Relaxed structures: In0.4375Ga0.5625As/In0.375Al0.625As on In0.5Al0.5As(001)

Each layer is strained to the substrate's lattice, and an alloy is one quasirandom cell.

A superlattice of the two layers (Al15As48Ga14In19), relaxed in r2SCAN:
96
Lattice="8.3099 0 0 0 8.3099 0 0 0 34.6868" pbc="T T T"
In 8.287 4.224 0.737
In 8.288 8.237 0.736
Ga 4.168 4.213 0.751
Ga 4.17 8.25 0.768
As 6.125 4.18 2.237
As 2.175 4.268 2.167
As 2.162 8.2 2.193
As 6.142 8.29 2.263
In 2.12 2.094 3.632
Ga 6.176 2.098 3.611
Ga 2.13 6.218 3.635
Ga 6.182 6.219 3.635
As 8.307 6.151 4.931
As 8.192 2.173 5.021
As 4.16 6.233 5.064
As 4.263 2.075 5.15
Ga 8.266 4.195 6.436
Ga 4.185 4.185 6.461
Ga 4.196 8.278 6.469
In 8.273 8.285 6.462
As 2.08 4.156 7.761
As 2.187 0.005 7.851
As 6.215 4.261 7.88
As 6.125 8.21 7.971
In 2.146 2.104 9.394
In 6.178 2.102 9.4
In 2.135 6.211 9.39
Ga 6.177 6.215 9.393
As 8.204 6.229 10.759
As 0.008 2.078 10.869
As 4.265 6.215 10.963
As 4.162 2.087 11.075
Ga 4.197 4.182 12.396
In 8.27 4.188 12.381
Ga 4.198 8.276 12.396
In 8.273 8.274 12.376
As 2.181 4.258 13.781
As 2.172 8.206 13.796
As 6.143 0.009 13.922
As 6.129 4.144 13.91
Ga 2.135 6.222 15.237
In 2.128 2.086 15.257
Ga 6.172 2.086 15.315
Ga 6.18 6.223 15.257
As 0.006 6.148 16.532
As 8.223 2.161 16.686
As 4.153 6.234 16.686
As 4.234 2.07 16.839
Al 8.293 4.21 18.05
Al 4.168 4.204 18.101
Al 4.169 8.255 18.12
In 8.295 8.254 18.103
As 2.067 4.261 19.418
As 6.241 4.283 19.449
As 2.184 8.206 19.553
As 6.125 8.191 19.584
In 2.111 2.117 20.951
In 6.2 2.119 20.953
Al 2.106 6.193 20.965
Al 6.205 6.195 21
As 0.009 6.223 22.297
As 4.147 6.111 22.407
As 0.001 2.073 22.458
As 4.154 2.181 22.568
In 0.004 4.189 23.961
Al 4.153 4.182 23.959
In 0.004 8.263 23.957
In 4.153 8.267 23.955
As 2.187 4.166 25.438
As 6.126 4.167 25.434
As 6.235 8.301 25.549
As 2.077 8.302 25.553
Al 2.106 2.112 26.842
Al 6.206 2.112 26.841
Al 2.106 6.2 26.836
Al 6.206 6.201 26.835
As 0.001 6.112 28.127
As 0.002 2.193 28.171
As 4.156 6.228 28.22
As 4.155 2.081 28.262
Al 0.003 4.181 29.639
Al 4.155 4.18 29.611
In 0.004 8.284 29.609
Al 4.154 8.283 29.603
As 2.1 4.248 30.993
As 6.213 4.242 30.982
As 2.194 8.218 31.065
As 6.119 8.224 31.054
In 2.141 2.094 32.512
In 6.17 2.094 32.511
Al 2.132 6.217 32.491
Al 6.185 6.218 32.464
As 8.299 6.231 33.738
As 0 2.076 33.973
As 4.176 6.222 33.952
As 4.155 2.081 34.18
